Relaxed structures from a DFT study of interstitial O at the 1/2⟨111⟩ edge dislocation in Ta (Im-3m)

They can include metastable forms and reference structures, such as a clean host or a free molecule. Learned potentials proposed many of the starting structures, and made any amorphous part.

The defect in the dipole's cell (OTa414), relaxed in PBEsol with the first 228 atoms held:
415
Lattice="32.7401 0 0 0.522 27.8847 -2.6796 0 0 8.0389" pbc="T T T"
Ta 17.391 17.65 -1.373
Ta 11.855 17.828 -1.352
Ta 14.636 17.769 -1.359
Ta 17.66 22.333 -1.36
Ta 14.77 22.425 -1.352
Ta 9.01 22.459 -1.354
Ta 11.891 22.471 -1.352
Ta 8.977 27.024 -1.365
Ta 9.064 17.816 -1.35
Ta 17.841 26.846 -1.341
Ta 11.919 27.045 -1.347
Ta 14.866 26.98 -1.337
Ta 6.184 5.792 -0.051
Ta 9.29 5.956 -0.074
Ta 5.526 10.532 -0.064
Ta 8.22 10.731 -0.057
Ta 21.366 0.99 -0.026
Ta 18.372 1.148 -0.014
Ta 6.456 1.334 -0.024
Ta 15.372 1.312 -0.002
Ta 9.433 1.44 -0.022
Ta 12.394 1.43 0
Ta 24.4 5.441 -0.013
Ta 27.278 5.415 -0.011
Ta 30.16 5.448 -0.01
Ta 0.31 5.53 -0.017
Ta 21.514 5.519 -0.007
Ta 3.221 5.647 -0.031
Ta 18.609 5.633 0.006
Ta 15.654 5.775 0.022
Ta 24.496 10.09 -0.008
Ta 21.73 10.191 0.004
Ta 2.827 10.346 -0.049
Ta 18.999 10.337 0.022
Ta 16.301 10.52 0.037
Ta 13.612 10.721 0.035
Ta 10.917 10.816 -0.008
Ta 19.126 15.146 -0.025
Ta 16.416 15.313 -0.011
Ta 8.166 15.443 -0.017
Ta 13.68 15.44 -0.005
Ta 10.923 15.487 -0.01
Ta 13.757 20.134 -0.019
Ta 16.574 20.053 -0.031
Ta 10.927 20.164 -0.012
Ta 16.786 24.638 0.001
Ta 13.852 24.733 -0.004
Ta 10.933 24.766 -0.014
Ta 12.561 5.95 0.053
Ta 7.46 8.271 1.176
Ta 10.058 8.4 1.231
Ta 23.382 3.18 1.318
Ta 20.44 3.291 1.316
Ta 2.375 3.358 1.334
Ta 17.459 3.445 1.331
Ta 5.379 3.523 1.317
Ta 14.437 3.62 1.349
Ta 8.407 3.675 1.308
Ta 11.422 3.705 1.332
Ta 26.337 7.727 1.329
Ta 29.168 7.74 1.324
Ta 23.509 7.775 1.338
Ta 31.992 7.807 1.313
Ta 2.052 7.918 1.29
Ta 4.8 8.064 1.252
Ta 20.884 12.626 1.33
Ta 18.179 12.797 1.345
Ta 7.261 13.045 1.297
Ta 10 13.134 1.318
Ta 18.301 17.601 1.3
Ta 15.557 17.735 1.316
Ta 9.994 17.827 1.328
Ta 12.784 17.816 1.326
Ta 18.628 22.294 1.314
Ta 15.732 22.398 1.326
Ta 9.971 22.469 1.326
Ta 12.85 22.462 1.329
Ta 18.84 26.792 1.334
Ta 15.854 26.941 1.343
Ta 9.959 27.041 1.319
Ta 12.899 27.032 1.338
Ta 20.7 7.869 1.353
Ta 17.931 8 1.388
Ta 15.235 8.176 1.435
Ta 15.479 12.982 1.357
Ta 12.756 13.113 1.352
Ta 12.629 8.385 1.503
Ta 4.202 5.692 2.644
Ta 7.202 5.856 2.614
Ta 10.363 5.958 2.646
Ta 3.728 10.404 2.624
Ta 6.424 10.602 2.617
Ta 9.121 10.777 2.63
Ta 17.507 20.017 2.642
Ta 19.371 1.094 2.661
Ta 16.371 1.258 2.674
Ta 7.45 1.376 2.654
Ta 13.385 1.398 2.68
Ta 10.42 1.453 2.664
Ta 25.359 5.426 2.667
Ta 28.238 5.42 2.67
Ta 22.477 5.488 2.669
Ta 31.122 5.47 2.668
Ta 1.277 5.566 2.659
Ta 19.581 5.592 2.681
Ta 16.645 5.724 2.694
Ta 13.601 5.907 2.734
Ta 25.423 10.071 2.669
Ta 22.649 10.151 2.679
Ta 19.905 10.285 2.695
Ta 17.199 10.456 2.713
Ta 14.51 10.66 2.716
Ta 11.815 10.803 2.696
Ta 20.026 15.087 2.65
Ta 17.322 15.259 2.665
Ta 14.595 15.405 2.675
Ta 9.084 15.467 2.664
Ta 11.843 15.481 2.672
Ta 9.04 20.15 2.671
Ta 14.699 20.112 2.657
Ta 11.871 20.161 2.666
Ta 17.771 24.595 2.679
Ta 8.988 24.746 2.66
Ta 14.828 24.707 2.678
Ta 11.906 24.763 2.67
Ta 8.321 8.349 3.827
Ta 5.696 8.124 3.917
Ta 21.424 3.248 3.995
Ta 24.357 3.154 4
Ta 3.371 3.411 4.008
Ta 18.457 3.39 4.005
Ta 6.389 3.582 3.99
Ta 15.448 3.561 4.022
Ta 9.412 3.696 3.997
Ta 12.428 3.689 4.02
Ta 27.281 7.724 4.008
Ta 0.189 7.84 3.988
Ta 21.633 7.833 4.026
Ta 24.45 7.754 4.015
Ta 30.111 7.757 4.001
Ta 2.975 7.963 3.957
Ta 10.906 8.393 4.021
Ta 21.789 12.573 4.006
Ta 19.079 12.739 4.021
Ta 16.379 12.921 4.033
Ta 8.17 13.087 3.979
Ta 10.92 13.139 4.009
Ta 13.668 13.081 4.038
Ta 19.207 17.548 3.973
Ta 16.476 17.695 3.991
Ta 10.925 17.831 4.008
Ta 13.711 17.797 4.004
Ta 13.809 22.446 4.009
Ta 16.695 22.367 4.003
Ta 10.931 22.473 4.006
Ta 19.839 26.737 4.01
Ta 16.845 26.896 4.022
Ta 7.993 26.998 3.992
Ta 10.939 27.048 4.005
Ta 13.882 27.01 4.021
Ta 18.849 7.953 4.055
Ta 16.126 8.109 4.093
Ta 13.497 8.335 4.184
Ta 20.37 1.039 5.337
Ta 17.372 1.202 5.349
Ta 5.456 1.284 5.339
Ta 8.444 1.413 5.335
Ta 26.318 5.417 5.347
Ta 29.198 5.43 5.35
Ta 23.439 5.462 5.347
Ta 32.085 5.498 5.346
Ta 2.246 5.605 5.333
Ta 5.189 5.74 5.317
Ta 8.249 5.922 5.276
Ta 26.352 10.06 5.348
Ta 1.921 10.292 5.318
Ta 4.627 10.466 5.299
Ta 7.32 10.672 5.3
Ta 10.018 10.806 5.327
Ta 18.225 15.203 5.339
Ta 10.004 15.482 5.346
Ta 18.436 19.977 5.312
Ta 12.814 20.15 5.343
Ta 15.638 20.085 5.333
Ta 9.983 20.16 5.349
Ta 9.961 24.76 5.342
Ta 11.407 1.449 5.353
Ta 14.378 1.357 5.36
Ta 20.549 5.554 5.356
Ta 17.63 5.677 5.368
Ta 14.644 5.837 5.394
Ta 11.507 5.959 5.377
Ta 23.571 10.117 5.355
Ta 20.815 10.236 5.369
Ta 18.097 10.394 5.388
Ta 15.404 10.589 5.397
Ta 12.712 10.77 5.39
Ta 15.508 15.362 5.352
Ta 12.762 15.465 5.354
Ta 18.76 24.547 5.355
Ta 15.805 24.675 5.359
Ta 12.879 24.753 5.352
Ta 9.189 8.391 6.52
Ta 3.892 8.011 6.624
Ta 6.586 8.191 6.572
Ta 22.405 3.211 6.675
Ta 19.451 3.338 6.679
Ta 4.373 3.466 6.682
Ta 16.456 3.501 6.696
Ta 7.401 3.637 6.664
Ta 10.419 3.708 6.684
Ta 13.432 3.663 6.708
Ta 25.393 7.737 6.691
Ta 28.225 7.728 6.686
Ta 22.569 7.802 6.701
Ta 31.052 7.78 6.677
Ta 1.123 7.877 6.66
Ta 19.771 7.909 6.722
Ta 22.698 12.524 6.682
Ta 19.98 12.682 6.695
Ta 17.279 12.858 6.708
Ta 6.357 12.991 6.659
Ta 14.575 13.037 6.719
Ta 9.083 13.117 6.666
Ta 11.839 13.132 6.7
Ta 17.023 8.051 6.76
Ta 14.357 8.252 6.83
Ta 11.758 8.401 6.805
Ta 25.481 17.107 -1.397
Ta 22.793 17.293 -1.407
Ta 20.105 17.49 -1.393
Ta 26.703 21.92 -1.408
Ta 23.559 22.052 -1.409
Ta 20.576 22.21 -1.377
Ta 26.804 26.438 -1.369
Ta 23.831 26.531 -1.367
Ta 20.837 26.684 -1.354
Ta 3.026 26.779 -1.358
Ta 6.017 26.924 -1.368
Ta 28.175 17.055 -1.321
Ta 30.883 17.175 -1.263
Ta 0.848 17.418 -1.275
Ta 3.559 17.595 -1.31
Ta 6.292 17.735 -1.337
Ta 30.044 21.981 -1.327
Ta 33.067 22.144 -1.297
Ta 3.238 22.291 -1.333
Ta 6.128 22.395 -1.345
Ta 29.771 26.486 -1.346
Ta 32.761 26.615 -1.35
Ta 24.703 19.547 -0.195
Ta 27.288 19.463 -0.063
Ta 22.076 19.777 -0.106
Ta 19.355 19.932 -0.061
Ta 27.27 0.843 -0.015
Ta 24.328 0.877 -0.028
Ta 30.217 0.9 -0.003
Ta 0.452 1.022 -0.001
Ta 3.454 1.176 -0.013
Ta 27.282 10.055 -0.011
Ta 30.07 10.091 -0.013
Ta 32.837 10.193 -0.025
Ta 27.282 14.739 -0.012
Ta 24.536 14.8 -0.043
Ta 30.037 14.796 0.029
Ta 21.823 14.962 -0.038
Ta 32.751 14.953 0.036
Ta 2.71 15.146 0.011
Ta 5.426 15.315 -0.008
Ta 5.285 20.051 0.017
Ta 8.1 20.134 -0.003
Ta 25.783 24.193 -0.044
Ta 28.821 24.194 -0.016
Ta 22.756 24.327 -0.033
Ta 31.83 24.314 -0.008
Ta 2.099 24.488 -0.013
Ta 19.75 24.497 -0.011
Ta 5.077 24.628 -0.022
Ta 8.016 24.726 -0.021
Ta 32.511 19.76 0.148
Ta 2.5 19.928 0.059
Ta 29.868 19.565 0.155
Ta 24.594 21.985 1.239
Ta 26.302 3.125 1.325
Ta 29.219 3.145 1.333
Ta 32.152 3.229 1.338
Ta 26.363 12.403 1.325
Ta 29.122 12.419 1.337
Ta 23.61 12.48 1.32
Ta 31.868 12.521 1.341
Ta 1.851 12.687 1.325
Ta 4.556 12.866 1.31
Ta 26.385 17.075 1.301
Ta 23.688 17.222 1.272
Ta 21.004 17.429 1.28
Ta 7.214 17.769 1.337
Ta 27.86 21.915 1.287
Ta 21.559 22.165 1.294
Ta 4.198 22.328 1.342
Ta 7.09 22.42 1.33
Ta 27.792 26.435 1.316
Ta 24.829 26.485 1.309
Ta 30.763 26.528 1.329
Ta 21.84 26.627 1.319
Ta 1.019 26.673 1.33
Ta 4.024 26.828 1.317
Ta 7.008 26.965 1.312
Ta 29.083 17.119 1.375
Ta 31.775 17.294 1.418
Ta 1.737 17.49 1.398
Ta 4.46 17.648 1.359
Ta 31.031 22.057 1.369
Ta 1.273 22.206 1.373
Ta 25.541 19.497 2.479
Ta 1.011 10.24 2.647
Ta 25.448 14.767 2.644
Ta 22.725 14.902 2.637
Ta 22.956 19.712 2.554
Ta 20.268 19.886 2.604
Ta 26.794 24.176 2.645
Ta 23.768 24.272 2.637
Ta 22.356 0.946 2.651
Ta 25.311 0.853 2.657
Ta 28.249 0.851 2.671
Ta 31.204 0.935 2.678
Ta 1.45 1.07 2.673
Ta 4.456 1.232 2.663
Ta 28.213 10.059 2.668
Ta 30.996 10.119 2.664
Ta 28.202 14.752 2.682
Ta 30.942 14.846 2.714
Ta 0.912 15.021 2.709
Ta 3.617 15.205 2.681
Ta 6.34 15.363 2.667
Ta 28.091 19.45 2.721
Ta 3.424 19.974 2.711
Ta 6.222 20.083 2.685
Ta 29.806 24.236 2.662
Ta 20.747 24.443 2.661
Ta 32.84 24.392 2.662
Ta 3.102 24.54 2.662
Ta 6.061 24.666 2.656
Ta 0.661 19.826 2.783
Ta 30.702 19.644 2.861
Ta 25.599 21.947 3.923
Ta 27.274 3.123 4.008
Ta 30.194 3.168 4.015
Ta 0.395 3.268 4.017
Ta 24.525 12.445 4
Ta 27.284 12.397 4.008
Ta 30.04 12.441 4.018
Ta 32.781 12.567 4.017
Ta 2.757 12.742 3.997
Ta 5.459 12.927 3.984
Ta 27.285 17.062 4.012
Ta 24.585 17.16 3.955
Ta 21.899 17.364 3.955
Ta 5.38 17.691 4.025
Ta 8.141 17.796 4.011
Ta 28.714 21.989 3.97
Ta 22.549 22.117 3.966
Ta 2.278 22.252 4.03
Ta 19.599 22.254 3.988
Ta 5.167 22.364 4.015
Ta 8.052 22.443 4.007
Ta 25.811 26.463 3.987
Ta 28.777 26.456 4.005
Ta 22.836 26.578 3.994
Ta 31.757 26.572 4.008
Ta 2.02 26.721 4.007
Ta 5.021 26.877 3.994
Ta 29.988 17.142 4.068
Ta 32.697 17.327 4.081
Ta 2.655 17.539 4.054
Ta 32.035 22.103 4.081
O 30.365 20.909 4.731
Ta 26.435 19.479 5.212
Ta 23.841 19.629 5.201
Ta 26.29 0.843 5.34
Ta 23.344 0.907 5.33
Ta 2.452 1.125 5.35
Ta 29.142 10.07 5.348
Ta 31.919 10.151 5.339
Ta 26.361 14.745 5.333
Ta 23.627 14.847 5.315
Ta 20.924 15.026 5.325
Ta 7.253 15.407 5.344
Ta 21.18 19.835 5.27
Ta 24.771 24.233 5.319
Ta 27.787 24.184 5.344
Ta 1.103 24.424 5.341
Ta 21.751 24.389 5.336
Ta 4.09 24.587 5.339
Ta 7.039 24.699 5.337
Ta 29.231 0.874 5.356
Ta 32.195 0.978 5.359
Ta 29.12 14.759 5.375
Ta 31.853 14.886 5.392
Ta 1.818 15.075 5.376
Ta 4.524 15.258 5.354
Ta 1.638 19.876 5.428
Ta 4.367 20.011 5.381
Ta 7.162 20.111 5.36
Ta 30.826 24.301 5.353
Ta 29.018 19.423 5.491
Ta 31.754 19.548 5.57
Ta 25.33 3.136 6.682
Ta 28.247 3.131 6.69
Ta 31.172 3.196 6.697
Ta 1.383 3.312 6.696
Ta 25.443 12.417 6.682
Ta 28.204 12.4 6.692
Ta 30.958 12.474 6.698
Ta 0.95 12.621 6.692
Ta 3.657 12.803 6.674

The defect in the dipole's cell (OTa414), relaxed in PBEsol with the first 233 atoms held:
415
Lattice="32.7401 0 0 0.522 27.8847 -2.6796 0 0 8.0389" pbc="T T T"
Ta 20.108 17.491 -1.393
Ta 17.391 17.65 -1.373
Ta 11.855 17.828 -1.352
Ta 14.636 17.769 -1.359
Ta 17.66 22.333 -1.36
Ta 14.77 22.425 -1.352
Ta 11.891 22.471 -1.352
Ta 20.839 26.683 -1.354
Ta 8.977 27.024 -1.365
Ta 17.841 26.846 -1.341
Ta 11.919 27.045 -1.347
Ta 14.866 26.98 -1.337
Ta 6.184 5.792 -0.051
Ta 9.29 5.956 -0.074
Ta 5.526 10.532 -0.064
Ta 8.22 10.731 -0.057
Ta 19.358 19.932 -0.06
Ta 21.366 0.99 -0.026
Ta 18.372 1.148 -0.014
Ta 15.372 1.312 -0.002
Ta 9.433 1.44 -0.022
Ta 12.394 1.43 0
Ta 24.4 5.441 -0.013
Ta 27.278 5.415 -0.011
Ta 0.31 5.53 -0.017
Ta 21.514 5.519 -0.007
Ta 3.221 5.647 -0.031
Ta 18.609 5.633 0.006
Ta 15.654 5.775 0.022
Ta 24.496 10.09 -0.008
Ta 27.282 10.057 -0.012
Ta 30.071 10.093 -0.016
Ta 21.73 10.191 0.004
Ta 32.836 10.195 -0.029
Ta 2.827 10.346 -0.049
Ta 18.999 10.337 0.022
Ta 16.301 10.52 0.037
Ta 13.612 10.721 0.035
Ta 10.917 10.816 -0.008
Ta 21.826 14.964 -0.037
Ta 19.126 15.146 -0.025
Ta 16.416 15.313 -0.011
Ta 8.166 15.443 -0.017
Ta 13.68 15.44 -0.005
Ta 10.923 15.487 -0.01
Ta 13.757 20.134 -0.019
Ta 16.574 20.053 -0.031
Ta 10.927 20.164 -0.012
Ta 19.754 24.496 -0.009
Ta 16.786 24.638 0.001
Ta 13.852 24.733 -0.004
Ta 10.933 24.766 -0.014
Ta 12.561 5.95 0.053
Ta 7.46 8.271 1.176
Ta 10.058 8.4 1.231
Ta 23.382 3.18 1.318
Ta 20.44 3.291 1.316
Ta 17.459 3.445 1.331
Ta 5.379 3.523 1.317
Ta 14.437 3.62 1.349
Ta 8.407 3.675 1.308
Ta 11.422 3.705 1.332
Ta 26.337 7.727 1.329
Ta 29.168 7.74 1.324
Ta 23.509 7.775 1.338
Ta 31.992 7.807 1.313
Ta 2.052 7.918 1.29
Ta 4.8 8.064 1.252
Ta 23.611 12.481 1.321
Ta 20.884 12.626 1.33
Ta 18.179 12.797 1.345
Ta 7.261 13.045 1.297
Ta 10 13.134 1.318
Ta 18.301 17.601 1.3
Ta 15.557 17.735 1.316
Ta 9.994 17.827 1.328
Ta 12.784 17.816 1.326
Ta 18.628 22.294 1.314
Ta 15.732 22.398 1.326
Ta 9.971 22.469 1.326
Ta 12.85 22.462 1.329
Ta 18.84 26.792 1.334
Ta 15.854 26.941 1.343
Ta 9.959 27.041 1.319
Ta 12.899 27.032 1.338
Ta 20.7 7.869 1.353
Ta 17.931 8 1.388
Ta 15.235 8.176 1.435
Ta 15.479 12.982 1.357
Ta 12.756 13.113 1.352
Ta 12.629 8.385 1.503
Ta 4.202 5.692 2.644
Ta 7.202 5.856 2.614
Ta 10.363 5.958 2.646
Ta 1.011 10.242 2.645
Ta 3.728 10.404 2.624
Ta 6.424 10.602 2.617
Ta 9.121 10.777 2.63
Ta 17.507 20.017 2.642
Ta 19.371 1.094 2.661
Ta 16.371 1.258 2.674
Ta 7.45 1.376 2.654
Ta 13.385 1.398 2.68
Ta 10.42 1.453 2.664
Ta 25.359 5.426 2.667
Ta 28.238 5.42 2.67
Ta 22.477 5.488 2.669
Ta 1.277 5.566 2.659
Ta 19.581 5.592 2.681
Ta 16.645 5.724 2.694
Ta 13.601 5.907 2.734
Ta 25.423 10.071 2.669
Ta 28.213 10.061 2.667
Ta 30.996 10.12 2.661
Ta 22.649 10.151 2.679
Ta 19.905 10.285 2.695
Ta 17.199 10.456 2.713
Ta 14.51 10.66 2.716
Ta 11.815 10.803 2.696
Ta 20.026 15.087 2.65
Ta 17.322 15.259 2.665
Ta 14.595 15.405 2.675
Ta 9.084 15.467 2.664
Ta 11.843 15.481 2.672
Ta 14.699 20.112 2.657
Ta 11.871 20.161 2.666
Ta 17.771 24.595 2.679
Ta 14.828 24.707 2.678
Ta 11.906 24.763 2.67
Ta 8.321 8.349 3.827
Ta 5.696 8.124 3.917
Ta 21.424 3.248 3.995
Ta 18.457 3.39 4.005
Ta 6.389 3.582 3.99
Ta 15.448 3.561 4.022
Ta 9.412 3.696 3.997
Ta 12.428 3.689 4.02
Ta 27.281 7.724 4.008
Ta 0.189 7.84 3.988
Ta 21.633 7.833 4.026
Ta 24.45 7.754 4.015
Ta 30.111 7.757 4.001
Ta 2.975 7.963 3.957
Ta 10.906 8.393 4.021
Ta 24.526 12.447 4
Ta 21.789 12.573 4.006
Ta 19.079 12.739 4.021
Ta 5.456 12.93 3.983
Ta 16.379 12.921 4.033
Ta 8.17 13.087 3.979
Ta 10.92 13.139 4.009
Ta 13.668 13.081 4.038
Ta 19.207 17.548 3.973
Ta 16.476 17.695 3.991
Ta 10.925 17.831 4.008
Ta 13.711 17.797 4.004
Ta 19.601 22.253 3.99
Ta 13.809 22.446 4.009
Ta 16.695 22.367 4.003
Ta 10.931 22.473 4.006
Ta 19.839 26.737 4.01
Ta 16.845 26.896 4.022
Ta 10.939 27.048 4.005
Ta 13.882 27.01 4.021
Ta 18.849 7.953 4.055
Ta 16.126 8.109 4.093
Ta 13.497 8.335 4.184
Ta 20.37 1.039 5.337
Ta 17.372 1.202 5.349
Ta 8.444 1.413 5.335
Ta 26.318 5.417 5.347
Ta 29.198 5.43 5.35
Ta 23.439 5.462 5.347
Ta 32.085 5.498 5.346
Ta 2.246 5.605 5.333
Ta 5.189 5.74 5.317
Ta 8.249 5.922 5.276
Ta 26.352 10.06 5.348
Ta 29.143 10.073 5.346
Ta 31.918 10.155 5.336
Ta 1.921 10.292 5.318
Ta 4.627 10.466 5.299
Ta 7.32 10.672 5.3
Ta 10.018 10.806 5.327
Ta 20.926 15.027 5.326
Ta 18.225 15.203 5.339
Ta 10.004 15.482 5.346
Ta 18.436 19.977 5.312
Ta 12.814 20.15 5.343
Ta 15.638 20.085 5.333
Ta 9.983 20.16 5.349
Ta 9.961 24.76 5.342
Ta 11.407 1.449 5.353
Ta 14.378 1.357 5.36
Ta 20.549 5.554 5.356
Ta 17.63 5.677 5.368
Ta 14.644 5.837 5.394
Ta 11.507 5.959 5.377
Ta 23.571 10.117 5.355
Ta 20.815 10.236 5.369
Ta 18.097 10.394 5.388
Ta 15.404 10.589 5.397
Ta 12.712 10.77 5.39
Ta 15.508 15.362 5.352
Ta 12.762 15.465 5.354
Ta 18.76 24.547 5.355
Ta 15.805 24.675 5.359
Ta 12.879 24.753 5.352
Ta 9.189 8.391 6.52
Ta 3.892 8.011 6.624
Ta 6.586 8.191 6.572
Ta 22.405 3.211 6.675
Ta 19.451 3.338 6.679
Ta 16.456 3.501 6.696
Ta 7.401 3.637 6.664
Ta 10.419 3.708 6.684
Ta 13.432 3.663 6.708
Ta 25.393 7.737 6.691
Ta 28.225 7.728 6.686
Ta 22.569 7.802 6.701
Ta 31.052 7.78 6.677
Ta 1.123 7.877 6.66
Ta 19.771 7.909 6.722
Ta 22.698 12.524 6.682
Ta 19.98 12.682 6.695
Ta 17.279 12.858 6.708
Ta 6.357 12.991 6.659
Ta 14.575 13.037 6.719
Ta 9.083 13.117 6.666
Ta 11.839 13.132 6.7
Ta 17.023 8.051 6.76
Ta 14.357 8.252 6.83
Ta 11.758 8.401 6.805
Ta 25.489 17.114 -1.388
Ta 22.799 17.295 -1.397
Ta 9.066 17.814 -1.351
Ta 26.596 21.927 -1.372
Ta 23.545 22.056 -1.391
Ta 20.576 22.209 -1.373
Ta 6.129 22.392 -1.353
Ta 9.012 22.458 -1.355
Ta 26.814 26.434 -1.357
Ta 23.832 26.535 -1.361
Ta 32.746 26.602 -1.351
Ta 3.024 26.78 -1.355
Ta 6.022 26.928 -1.369
Ta 28.187 17.055 -1.312
Ta 30.89 17.198 -1.309
Ta 0.825 17.444 -1.318
Ta 3.539 17.602 -1.329
Ta 6.288 17.733 -1.346
Ta 33.024 22.174 -1.336
Ta 3.244 22.288 -1.347
Ta 29.777 26.466 -1.342
Ta 29.67 21.889 -1.106
Ta 24.709 19.549 -0.171
Ta 22.08 19.776 -0.094
Ta 27.277 0.832 -0.01
Ta 24.333 0.875 -0.024
Ta 30.216 0.889 0.004
Ta 0.445 1.018 0.005
Ta 3.454 1.178 -0.013
Ta 6.459 1.336 -0.025
Ta 30.158 5.446 -0.01
Ta 27.282 14.736 -0.011
Ta 24.537 14.804 -0.039
Ta 30.037 14.787 0.021
Ta 32.754 14.964 0.007
Ta 2.714 15.146 0
Ta 5.425 15.316 -0.015
Ta 27.306 19.503 -0.035
Ta 2.495 19.933 0.014
Ta 5.285 20.044 -0.002
Ta 8.102 20.129 -0.008
Ta 25.76 24.212 -0.014
Ta 28.768 24.213 0.021
Ta 22.754 24.335 -0.024
Ta 31.823 24.332 0.023
Ta 2.115 24.486 -0.029
Ta 5.089 24.633 -0.028
Ta 8.019 24.726 -0.023
Ta 32.511 19.765 0.07
Ta 29.887 19.465 0.203
Ta 26.303 3.124 1.327
Ta 29.219 3.142 1.337
Ta 32.147 3.227 1.341
Ta 2.373 3.361 1.332
Ta 26.362 12.403 1.325
Ta 29.124 12.414 1.334
Ta 31.873 12.521 1.332
Ta 1.854 12.688 1.319
Ta 4.557 12.865 1.306
Ta 26.387 17.079 1.305
Ta 23.693 17.225 1.285
Ta 21.005 17.429 1.284
Ta 4.457 17.646 1.344
Ta 7.211 17.768 1.33
Ta 24.576 21.986 1.269
Ta 30.983 22.018 1.348
Ta 1.304 22.205 1.344
Ta 21.557 22.164 1.304
Ta 4.216 22.327 1.321
Ta 7.095 22.418 1.323
Ta 27.791 26.44 1.342
Ta 24.824 26.496 1.323
Ta 30.762 26.517 1.348
Ta 21.838 26.632 1.325
Ta 1.029 26.68 1.321
Ta 4.039 26.839 1.316
Ta 7.013 26.968 1.31
Ta 29.077 17.074 1.388
Ta 31.777 17.276 1.377
Ta 1.736 17.495 1.358
Ta 27.785 21.923 1.37
Ta 25.561 19.49 2.499
Ta 25.446 14.77 2.646
Ta 22.725 14.902 2.641
Ta 22.962 19.709 2.57
Ta 20.271 19.885 2.608
Ta 32.874 24.426 2.641
Ta 3.124 24.552 2.645
Ta 28.253 0.843 2.676
Ta 22.358 0.948 2.653
Ta 25.314 0.855 2.658
Ta 31.202 0.926 2.684
Ta 1.451 1.078 2.677
Ta 4.458 1.236 2.661
Ta 31.121 5.471 2.669
Ta 28.201 14.74 2.681
Ta 30.948 14.834 2.702
Ta 0.913 15.029 2.683
Ta 3.614 15.203 2.673
Ta 6.336 15.366 2.662
Ta 0.688 19.798 2.705
Ta 3.428 19.969 2.689
Ta 6.222 20.078 2.676
Ta 9.043 20.147 2.67
Ta 26.783 24.186 2.674
Ta 29.824 24.202 2.694
Ta 23.76 24.276 2.651
Ta 20.746 24.444 2.666
Ta 6.068 24.671 2.651
Ta 8.99 24.747 2.66
Ta 28.125 19.461 2.767
Ta 30.734 19.606 2.832
Ta 32.213 22.099 3.788
Ta 25.642 21.932 3.93
Ta 27.276 3.121 4.008
Ta 24.358 3.155 3.999
Ta 30.193 3.166 4.018
Ta 0.391 3.267 4.021
Ta 3.371 3.414 4.008
Ta 27.283 12.396 4.008
Ta 30.044 12.441 4.015
Ta 32.785 12.575 4.006
Ta 2.756 12.746 3.993
Ta 27.288 17.054 4.015
Ta 24.587 17.16 3.968
Ta 21.903 17.364 3.962
Ta 2.639 17.545 4.039
Ta 5.372 17.694 4.019
Ta 8.137 17.794 4.009
Ta 28.825 21.886 4.026
Ta 22.551 22.115 3.975
Ta 2.319 22.251 4.003
Ta 5.177 22.362 4.004
Ta 8.054 22.44 4.005
Ta 28.802 26.426 4.034
Ta 25.825 26.456 4.002
Ta 22.84 26.578 4.001
Ta 31.758 26.557 4.032
Ta 2.029 26.731 4.005
Ta 5.032 26.884 3.99
Ta 7.997 27 3.992
Ta 29.993 17.142 4.061
Ta 32.679 17.373 4.056
Ta 26.433 19.474 5.229
Ta 23.845 19.637 5.221
Ta 26.292 0.844 5.345
Ta 23.345 0.91 5.334
Ta 5.46 1.29 5.338
Ta 26.363 14.747 5.337
Ta 23.629 14.847 5.319
Ta 4.515 15.265 5.349
Ta 7.249 15.408 5.342
Ta 21.182 19.834 5.276
Ta 24.774 24.227 5.328
Ta 1.135 24.447 5.335
Ta 21.749 24.389 5.339
Ta 4.103 24.592 5.335
Ta 7.043 24.7 5.335
Ta 29.232 0.861 5.364
Ta 32.191 0.973 5.367
Ta 2.452 1.129 5.352
Ta 29.124 14.761 5.372
Ta 31.852 14.895 5.375
Ta 1.81 15.095 5.362
Ta 1.564 19.892 5.384
Ta 4.348 20.011 5.366
Ta 7.159 20.106 5.355
Ta 27.795 24.151 5.357
Ta 30.837 24.191 5.368
Ta 28.989 19.415 5.517
Ta 31.565 19.788 5.45
O 31.21 22.018 5.571
Ta 25.332 3.134 6.683
Ta 28.249 3.125 6.693
Ta 31.17 3.194 6.699
Ta 1.38 3.312 6.696
Ta 4.373 3.469 6.682
Ta 25.443 12.42 6.681
Ta 28.204 12.4 6.69
Ta 30.96 12.476 6.693
Ta 0.95 12.631 6.682
Ta 3.656 12.805 6.669
